Relaxed structures: Pm-3m CsPbF3(110) on I4/mmm Ca4Sb2O(001)

2 cells of CsPbF3(110) on 3 of Ca4Sb2O(001), with [001] along [010]; the film is strained by +3.4% and −2.5% in the plane and −1.3% along its normal. The learned potential PET-MAD placed the film on the substrate, for up to three pairs of terminations. DFT then relaxed up to 6 Å on each side of the interface, with the rest of the substrate held and the rest of the film rigid, and the same atoms of each slab alone.

The interface (36 Ca, 12 Cs, 36 F, 9 O, 12 Pb and 18 Sb atoms), relaxed in r2SCAN+rVV10:
123
Lattice="4.679 0 0 0 14.0369 0 0 0 56" pbc="T T F"
Ca 0 0 6.914
Ca 0 4.679 6.914
Ca 0 9.357 6.914
Sb 2.336 2.341 7.15
Sb 2.336 7.02 7.15
Sb 2.336 11.699 7.15
Ca 0.001 2.338 9.44
O 0 4.677 9.383
Ca 2.338 4.676 9.439
Ca 0.001 7.017 9.44
O 0 9.356 9.383
Ca 2.338 9.355 9.439
Ca 0.001 11.696 9.44
O 0 14.035 9.383
Ca 2.338 14.034 9.439
Sb 2.339 2.34 11.707
Sb 2.339 7.019 11.707
Sb 2.339 11.697 11.707
Ca 0 0 12.129
Ca 0 4.679 12.129
Ca 0 9.358 12.129
Ca 2.339 2.34 14.883
Ca 2.339 7.019 14.883
Ca 2.339 11.697 14.883
Sb 0 0 15.305
Sb 0 4.679 15.305
Sb 0 9.358 15.305
Ca 2.339 0 17.57
Ca 0 2.34 17.57
O 2.339 2.34 17.57
Ca 2.339 4.679 17.57
Ca 0 7.019 17.57
O 2.339 7.019 17.57
Ca 2.339 9.358 17.57
Ca 0 11.697 17.57
O 2.339 11.697 17.57
Sb 0 0 19.834
Sb 0 4.679 19.834
Sb 0 9.358 19.834
Ca 2.339 2.34 20.256
Ca 2.339 7.019 20.256
Ca 2.339 11.697 20.256
Ca 0 0 23.01
Ca 0 4.679 23.01
Ca 0 9.358 23.01
Sb 2.339 2.34 23.432
Sb 2.339 7.019 23.432
Sb 2.339 11.697 23.432
Ca 2.339 9.342 25.616
Ca 0 11.709 25.635
Ca 2.339 0.023 25.72
O 0 4.681 25.699
Ca 0 6.987 25.675
O 0 9.349 25.67
O 0 14.035 25.73
Ca 0 2.355 25.782
Ca 2.339 4.667 25.756
Sb 2.339 11.615 27.895
Sb 2.339 7.093 27.987
Sb 2.339 2.342 28.126
Ca 0 9.379 28.073
Ca 0 13.89 28.303
Ca 4.678 4.801 28.476
F 4.676 13.316 30.413
F 4.674 5.438 30.578
Pb 4.67 7.841 31.416
Pb 4.672 1.299 31.588
Cs 2.335 11.994 31.717
Cs 2.334 4.54 31.933
F 2.332 7.636 31.973
F 2.333 1.031 32.087
F 4.67 9.753 33.052
F 4.672 13.732 33.236
F 4.67 6.636 33.251
F 4.672 2.765 33.457
Cs 2.332 8.247 34.832
Pb 4.672 11.66 34.834
Pb 4.673 4.65 34.936
Cs 2.333 1.158 34.986
F 2.334 4.373 35.206
F 2.333 11.561 35.178
F 4.672 2.935 36.51
F 4.672 6.444 36.51
F 4.672 9.953 36.51
F 4.672 13.462 36.51
F 2.333 1.18 38.185
Pb 4.672 1.18 38.185
Cs 2.333 4.689 38.185
F 2.333 8.199 38.185
Pb 4.672 8.199 38.185
Cs 2.333 11.708 38.185
F 4.672 2.935 39.861
F 4.672 6.444 39.861
F 4.672 9.953 39.861
F 4.672 13.462 39.861
Cs 2.333 1.18 41.536
F 2.333 4.689 41.536
Pb 4.672 4.689 41.536
Cs 2.333 8.199 41.536
F 2.333 11.708 41.536
Pb 4.672 11.708 41.536
F 4.672 2.935 43.212
F 4.672 6.444 43.212
F 4.672 9.953 43.212
F 4.672 13.462 43.212
F 2.338 0.885 44.61
F 2.338 7.903 44.61
Cs 2.334 4.706 44.826
Cs 2.334 11.724 44.826
Pb 4.675 1.129 44.87
Pb 4.675 8.148 44.87
F 4.673 3.293 46.354
F 4.673 10.312 46.354
F 4.667 6.378 46.553
F 4.667 13.396 46.553
F 2.334 4.215 47.837
F 2.334 11.234 47.837
Cs 2.333 1.06 47.981
Cs 2.333 8.078 47.981
Pb 4.673 4.43 48.251
Pb 4.673 11.449 48.251
F 4.671 2.329 49.037
F 4.671 9.347 49.037

The strained slab of Pm-3m CsPbF3(110) alone (12 Cs, 36 F and 12 Pb atoms), relaxed in r2SCAN+rVV10:
60
Lattice="4.679 0 0 0 14.0369 0 0 0 32" pbc="T T F"
F 4.667 5.791 6.873
F 4.666 12.812 6.87
Pb 4.666 0.875 7.631
Pb 4.667 7.891 7.633
Cs 2.328 4.524 7.907
Cs 2.327 11.548 7.908
F 2.326 0.654 8.043
F 2.329 7.668 8.043
F 4.665 2.813 9.34
F 4.665 9.833 9.338
F 4.668 6.787 9.531
F 4.666 13.803 9.528
Cs 2.327 1.169 11.042
Pb 4.667 4.6 11.004
Cs 2.328 8.188 11.041
Pb 4.668 11.617 11.004
F 2.329 4.331 11.256
F 2.329 11.35 11.255
F 4.667 2.901 12.646
F 4.667 6.411 12.646
F 4.667 9.92 12.646
F 4.667 13.429 12.646
F 2.327 1.147 14.321
Pb 4.667 1.147 14.321
Cs 2.327 4.656 14.321
F 2.327 8.165 14.321
Pb 4.667 8.165 14.321
Cs 2.327 11.675 14.321
F 4.667 2.901 15.997
F 4.667 6.411 15.997
F 4.667 9.92 15.997
F 4.667 13.429 15.997
Cs 2.327 1.147 17.672
F 2.327 4.656 17.672
Pb 4.667 4.656 17.672
Cs 2.327 8.165 17.672
F 2.327 11.675 17.672
Pb 4.667 11.675 17.672
F 4.667 2.901 19.348
F 4.667 6.411 19.348
F 4.667 9.92 19.348
F 4.667 13.429 19.348
F 2.333 0.851 20.745
F 2.333 7.87 20.745
Pb 4.67 1.096 21.006
Cs 2.329 4.673 20.962
Pb 4.67 8.114 21.006
Cs 2.329 11.691 20.962
F 4.667 3.26 22.49
F 4.667 10.278 22.49
F 4.661 6.344 22.689
F 4.661 13.363 22.689
F 2.329 4.182 23.973
F 2.329 11.2 23.973
Cs 2.328 1.026 24.117
Cs 2.328 8.045 24.117
Pb 4.667 4.397 24.387
Pb 4.667 11.416 24.387
F 4.666 2.296 25.173
F 4.666 9.314 25.173
